Relaxed structures: Pnna GeAsSe(001) on Pca21 HfO2(100)

1 cell of GeAsSe(001) on 2 of HfO2(100), with [100] along [010]; the film is strained by −1.1% and −1.5% in the plane and +1.6% along its normal. The learned potential PET-MAD placed the film on the substrate, for up to three pairs of terminations. DFT then relaxed up to 6 Å on each side of the interface, with the rest of the substrate held and the rest of the film rigid, and the same atoms of each slab alone.

The interface (16 As, 16 Ge, 28 Hf, 56 O and 16 Se atoms), relaxed in r2SCAN+rVV10:
132
Lattice="5.0147 0 0 0 10.0742 0 0 0 56" pbc="T T F"
O 0.015 3.817 7.407
O 0.015 8.854 7.407
O 2.463 1.127 7.593
O 2.463 6.164 7.593
Hf 1.203 2.534 8.342
Hf 1.203 7.571 8.342
Hf 3.792 4.989 8.523
Hf 3.792 10.026 8.523
O 2.72 3.434 9.21
O 2.72 8.472 9.21
O 0.083 1.286 9.459
O 0.083 6.323 9.459
O 0.11 3.794 9.997
O 0.11 8.831 9.997
O 2.738 0.844 10.336
O 2.738 5.881 10.336
Hf 3.818 2.518 10.932
Hf 3.818 7.554 10.932
Hf 1.179 5.009 11.257
Hf 1.179 10.046 11.257
O 2.18 3.27 11.829
O 2.18 8.307 11.829
O 4.831 1.26 12.249
O 4.831 6.297 12.249
O 4.823 3.772 12.556
O 4.823 8.809 12.556
O 2.146 0.694 13.044
O 2.146 5.731 13.044
Hf 1.165 2.522 13.562
Hf 1.165 7.559 13.562
Hf 3.849 0.003 13.903
Hf 3.849 5.04 13.903
O 2.869 3.213 14.421
O 2.869 8.25 14.421
O 0.203 1.261 14.959
O 0.203 6.298 14.959
O 0.203 3.779 15.118
O 0.203 8.816 15.118
O 2.869 0.694 15.655
O 2.869 5.731 15.655
Hf 3.849 2.522 16.173
Hf 3.849 7.559 16.173
Hf 1.165 0.003 16.514
Hf 1.165 5.04 16.514
O 2.146 3.213 17.033
O 2.146 8.25 17.033
O 4.812 1.261 17.57
O 4.812 6.298 17.57
O 4.812 3.779 17.729
O 4.812 8.816 17.729
O 2.146 0.694 18.266
O 2.146 5.731 18.266
Hf 1.165 2.522 18.785
Hf 1.165 7.559 18.785
Hf 3.849 0.003 19.126
Hf 3.849 5.04 19.126
O 2.869 3.213 19.644
O 2.869 8.25 19.644
O 0.201 1.253 20.133
O 0.197 6.291 20.135
O 0.181 3.782 20.44
O 0.182 8.82 20.425
O 2.848 0.74 20.856
O 2.844 5.778 20.865
Hf 3.832 2.496 21.428
Hf 3.833 7.538 21.426
Hf 1.195 0.009 21.745
Hf 1.193 5.048 21.759
O 2.246 3.34 22.322
O 2.227 8.361 22.312
O 4.909 1.287 22.687
O 4.895 6.319 22.691
O 4.925 3.832 23.24
O 4.893 8.856 23.195
O 2.312 0.915 23.444
O 2.285 5.931 23.494
Hf 1.246 2.489 24.127
Hf 1.204 7.521 24.121
Hf 3.82 0.04 24.35
Hf 3.817 5.076 24.391
O 2.517 8.703 25.036
O 2.592 3.608 25.064
O 0.045 1.306 25.255
O 4.967 6.424 25.27
Se 0.369 3.507 27.197
Se 2.168 6.606 27.231
As 2.9 0.854 27.385
As 4.651 9.19 27.401
Ge 1.252 5.054 28.721
Ge 3.95 2.531 28.805
Ge 3.597 7.545 28.855
Ge 1.269 0.004 28.99
As 2.894 4.149 30.301
As 4.631 5.905 30.334
Se 0.343 1.58 30.467
Se 2.179 8.521 30.497
Se 2.855 1.543 33.19
Se 4.682 8.517 33.188
As 0.39 4.155 33.404
As 2.132 5.91 33.394
Ge 3.772 10.068 34.701
Ge 1.469 2.515 34.855
Ge 1.052 7.542 34.855
Ge 3.768 5.04 35.01
As 0.397 0.87 36.313
As 2.131 9.185 36.31
Se 2.857 3.487 36.522
Se 4.686 6.58 36.533
Se 0.351 3.489 39.196
Se 2.179 6.582 39.193
As 2.905 0.878 39.409
As 4.636 9.188 39.415
Ge 1.259 5.041 40.712
Ge 3.981 2.519 40.868
Ge 3.56 7.548 40.87
Ge 1.263 0.002 41.02
As 2.896 4.16 42.32
As 4.639 5.91 42.327
Se 0.346 1.546 42.538
Se 2.175 8.525 42.532
Se 2.869 1.571 45.226
Se 4.655 8.479 45.224
As 0.385 4.147 45.495
As 2.128 5.896 45.494
Ge 3.761 10.059 46.71
Ge 1.482 2.496 46.915
Ge 1.028 7.547 46.909
Ge 3.762 5.021 47.106
As 0.378 0.85 48.336
As 2.128 9.196 48.333
Se 2.851 3.457 48.601
Se 4.677 6.587 48.597

The strained slab of Pnna GeAsSe(001) alone (16 As, 16 Ge and 16 Se atoms), relaxed in r2SCAN+rVV10:
48
Lattice="5.0147 0 0 0 10.0742 0 0 0 34.56" pbc="T T F"
Se 0.354 3.497 6.544
Se 2.179 6.626 6.544
As 2.898 0.891 6.809
As 4.649 9.235 6.81
Ge 1.269 5.06 8.038
Ge 4.005 2.538 8.232
Ge 3.546 7.588 8.23
Ge 1.267 0.026 8.433
As 4.647 5.936 9.648
As 2.906 4.188 9.653
Se 0.374 1.605 9.923
Se 2.162 8.518 9.919
Se 2.858 1.572 12.606
Se 4.684 8.545 12.604
As 0.393 4.184 12.82
As 2.134 5.939 12.809
Ge 3.775 0.022 14.117
Ge 1.472 2.544 14.271
Ge 1.055 7.571 14.27
Ge 3.771 5.069 14.426
As 0.4 0.899 15.729
As 2.133 9.214 15.726
Se 2.86 3.516 15.937
Se 4.689 6.608 15.948
Se 0.353 3.518 18.612
Se 2.181 6.611 18.609
As 2.908 0.907 18.825
As 4.639 9.217 18.831
Ge 1.262 5.069 20.127
Ge 3.983 2.548 20.284
Ge 3.562 7.577 20.286
Ge 1.266 0.031 20.436
As 2.898 4.189 21.736
As 4.642 5.939 21.742
Se 2.178 8.554 21.948
Se 0.349 1.575 21.953
Se 2.871 1.599 24.642
Se 4.658 8.508 24.639
As 0.387 4.176 24.91
As 2.13 5.925 24.91
Ge 3.764 0.014 26.125
Ge 1.484 2.525 26.331
Ge 1.03 7.576 26.325
Ge 3.765 5.049 26.522
As 2.131 9.225 27.749
As 0.381 0.879 27.752
Se 2.854 3.486 28.016
Se 4.679 6.616 28.013
